Relaxed surfaces of CaIn3N4 (P-43m)

Miller indices refer to the conventional cell with roughly a = 5.1 Å. A slab's termination, or an adsorbate's site, needn't be the most stable one. Unless it was free, the lattice is the bulk crystal's, which may come from another functional.

A (111) slab (4 Ca, 12 In and 16 N atoms, net moment 4.5 μB), relaxed in r2SCAN+rVV10 with the first 16 atoms held:
32
Lattice="7.1657 0 0 3.5829 6.2057 0 0 0 24.5648" pbc="T T F"
N 7.166 2.174 10.435
N 5.466 5.119 10.435
N 8.866 5.119 10.435
N 3.583 2.069 10.584
Ca 0 0 11.204
In 3.583 0 11.204
In 1.791 3.103 11.204
In 5.374 3.103 11.204
N 3.583 0.105 13.361
N 1.883 3.05 13.361
N 5.283 3.05 13.361
N 0 0 13.51
In 1.791 1.034 14.129
In 5.374 1.034 14.129
In 3.583 4.137 14.129
Ca 7.166 4.137 14.129
N 1.697 0.98 7.677
N 5.468 0.98 7.677
N 3.583 4.246 7.677
N 7.166 4.137 7.796
Ca 3.583 2.069 8.163
In 7.166 2.054 8.297
In 5.362 5.179 8.297
In 8.969 5.179 8.297
N 1.799 1.039 16.46
N 5.366 1.039 16.46
N 3.583 4.128 16.46
N 7.166 4.137 16.681
In 7.166 2.03 16.793
In 5.341 5.191 16.793
In 8.991 5.191 16.793
Ca 3.583 2.069 17.339

A (221) slab (7 Ca, 21 In and 28 N atoms, net moment 7 μB), relaxed in r2SCAN+rVV10 with the first 20 atoms held:
56
Lattice="7.1657 0 0 3.5829 10.7486 0 0 0 26.4421" pbc="T T F"
In 3.583 2.389 11.332
Ca 7.166 2.389 11.332
N 7.166 9.048 11.689
N 3.583 8.988 11.861
In 5.374 10.151 12.176
In 8.957 10.151 12.176
N 5.283 5.911 12.577
N 9.048 5.911 12.577
In 3.583 7.166 13.021
Ca 7.166 7.166 13.021
N 3.583 3.077 13.378
N 7.166 3.016 13.55
In 1.791 4.18 13.865
In 5.374 4.18 13.865
N 5.283 10.688 14.266
N 9.048 10.688 14.266
Ca 3.583 1.194 14.71
In 7.166 1.194 14.71
N 3.583 7.854 15.067
N 7.166 7.793 15.239
N 1.872 2.602 7.706
N 5.294 2.602 7.706
Ca 3.583 4.108 7.786
In 7.166 3.342 8.192
N 3.583 10.513 8.521
N 7.166 10.204 8.57
In 1.873 0.714 8.816
In 5.293 0.714 8.816
N 5.44 7.101 9.303
N 8.892 7.101 9.303
Ca 3.583 8.422 9.53
In 7.166 8.307 9.683
N 3.583 4.147 10.021
N 7.166 4.317 10.007
In 1.832 5.328 10.541
In 5.334 5.328 10.541
N 1.881 1.156 10.901
N 5.284 1.156 10.901
In 5.355 8.943 15.495
In 8.976 8.943 15.495
N 1.734 4.767 15.973
N 5.431 4.767 15.973
In 7.166 5.968 16.391
Ca 3.583 5.996 16.479
N 7.166 1.786 16.943
In 1.748 2.959 16.952
In 5.418 2.959 16.952
N 3.583 1.89 17.105
N 5.389 9.561 17.698
N 8.942 9.561 17.698
In 7.166 10.611 17.738
Ca 3.583 10.73 18.313
N 7.166 6.512 18.525
In 5.422 7.62 18.645
In 8.909 7.62 18.645
N 3.583 6.754 18.728

A (110) slab (3 Ca, 9 In and 12 N atoms, net moment 3 μB), relaxed in r2SCAN+rVV10 with the first 8 atoms held:
24
Lattice="5.0669 0 0 0 7.1657 0 0 0 24.0684" pbc="T T F"
N 1.331 3.583 11.093
In 2.533 1.791 11.184
In 2.533 5.374 11.184
N 1.331 0 11.275
In 0 0 12.976
N 3.736 1.7 12.976
Ca 0 3.583 12.976
N 3.736 5.466 12.976
N 1.171 3.583 7.498
N 1.755 0 7.6
In 2.414 1.961 7.833
In 2.414 5.205 7.833
Ca 0.033 0 9.339
N 3.797 1.862 9.396
In 0.004 3.583 9.409
N 3.797 5.304 9.396
In 2.491 1.719 14.707
In 2.491 5.447 14.707
N 1.203 0 14.822
N 1.39 3.583 14.918
In 4.825 3.583 16.206
N 3.84 1.776 16.466
N 3.84 5.39 16.466
Ca 0.141 0 16.792

A (331) slab (9 Ca, 27 In and 36 N atoms, net moment 8.9 μB), relaxed in r2SCAN+rVV10 with the first 24 atoms held:
72
Lattice="7.1657 0 0 3.5829 15.6173 0 0 0 24.6841" pbc="T T F"
N 7.166 14.879 10.997
N 1.883 6.924 11.056
N 5.283 6.924 11.056
N 3.583 14.837 11.175
In 1.791 0.411 11.362
In 5.374 0.411 11.362
In 3.583 8.22 11.362
Ca 7.166 8.22 11.362
N 3.583 4.194 12.16
N 5.283 11.856 12.219
N 9.048 11.856 12.219
N 7.166 4.152 12.337
In 1.791 5.343 12.524
In 5.374 5.343 12.524
In 3.583 13.151 12.524
Ca 7.166 13.151 12.524
N 3.583 9.125 13.322
N 1.7 1.17 13.381
N 5.466 1.17 13.381
N 7.166 9.083 13.5
Ca 3.583 2.466 13.687
In 7.166 2.466 13.687
In 5.374 10.275 13.687
In 8.957 10.275 13.687
N 7.166 15.518 7.492
Ca 3.583 9.582 7.634
N 7.166 0.429 7.721
N 1.874 8.074 7.725
N 5.292 8.074 7.725
In 1.958 1.022 8.118
In 5.208 1.022 8.118
In 7.166 8.851 8.124
N 7.166 5.321 8.811
N 5.439 12.668 8.845
N 8.893 12.668 8.845
N 3.583 5.047 8.897
Ca 3.583 13.974 8.945
In 1.865 6.303 9.015
In 5.3 6.303 9.015
In 7.166 13.917 9.058
N 7.166 9.982 9.845
N 1.861 2.067 9.917
N 5.305 2.067 9.917
N 3.583 9.817 9.862
Ca 7.166 3.378 10.134
In 3.583 3.296 10.233
In 5.336 11.042 10.266
In 8.995 11.042 10.266
N 1.734 6.137 14.566
N 5.432 6.137 14.566
N 3.583 13.929 14.554
N 7.166 14.045 14.693
In 5.312 15.17 14.789
In 9.02 15.17 14.789
Ca 3.583 7.427 14.933
In 7.166 7.385 14.85
In 1.749 4.433 15.734
In 5.417 4.433 15.734
In 7.166 12.228 15.698
N 5.387 11.137 15.785
N 8.945 11.137 15.785
N 7.166 3.264 15.864
N 3.583 3.388 16.009
Ca 3.583 12.455 16.241
N 1.791 0.389 16.812
N 5.374 0.389 16.812
In 3.583 1.385 16.802
N 7.166 8.195 16.894
In 5.422 9.316 16.909
In 8.909 9.316 16.909
N 3.583 8.452 17.077
Ca 7.166 1.552 17.388

A (310) slab (7 Ca, 21 In and 28 N atoms, net moment 5 μB), relaxed in r2SCAN+rVV10 with the first 21 atoms held:
56
Lattice="5.0669 0 0 0 16.023 0 0 0 27.7568" pbc="T T F"
N 3.736 8.093 11.557
N 1.331 13.66 12.235
Ca 0 1.602 12.317
In 0 9.614 12.317
N 1.331 5.567 12.399
In 2.533 7.21 13.118
N 3.736 11.135 13.077
In 2.533 15.222 13.118
N 3.736 3.286 13.159
N 1.331 8.853 13.838
In 0 4.807 13.919
Ca 0 12.818 13.919
N 1.331 0.76 14.001
In 2.533 2.403 14.72
N 3.736 6.328 14.68
In 2.533 10.415 14.72
N 3.736 14.502 14.761
N 1.331 4.047 15.44
In 0 0 15.522
Ca 0 8.012 15.522
N 1.331 11.976 15.603
Ca 0.632 0.527 7.487
N 3.801 1.394 8.21
In 2.608 13.685 8.55
Ca 0.062 11.143 8.992
N 1.273 15.189 9.106
In 4.736 2.941 9.301
In 2.601 0.75 9.942
N 3.864 12.749 9.932
In 2.752 9.08 9.954
N 3.904 4.685 10.069
N 1.341 2.429 10.507
Ca 0.081 6.507 10.701
N 1.24 10.411 10.706
In 0.015 14.417 10.757
N 3.768 15.924 11.481
In 2.471 3.98 11.592
In 2.505 12.01 11.57
In 2.579 5.536 16.24
N 3.82 1.563 16.298
In 2.566 13.643 16.335
N 3.841 9.775 16.463
In 4.928 11.56 16.988
N 1.408 15.31 17.018
Ca 0.035 3.197 17.203
N 1.307 7.184 17.288
In 2.608 8.672 17.591
In 2.447 0.973 17.761
N 3.784 5.019 18.021
N 3.57 12.709 18.022
In 0.209 6.2 18.813
N 1.474 2.372 18.895
In 2.454 4.07 19.402
N 1.268 10.79 19.641
N 1.58 5.778 20.332
N 1.428 11.272 20.61
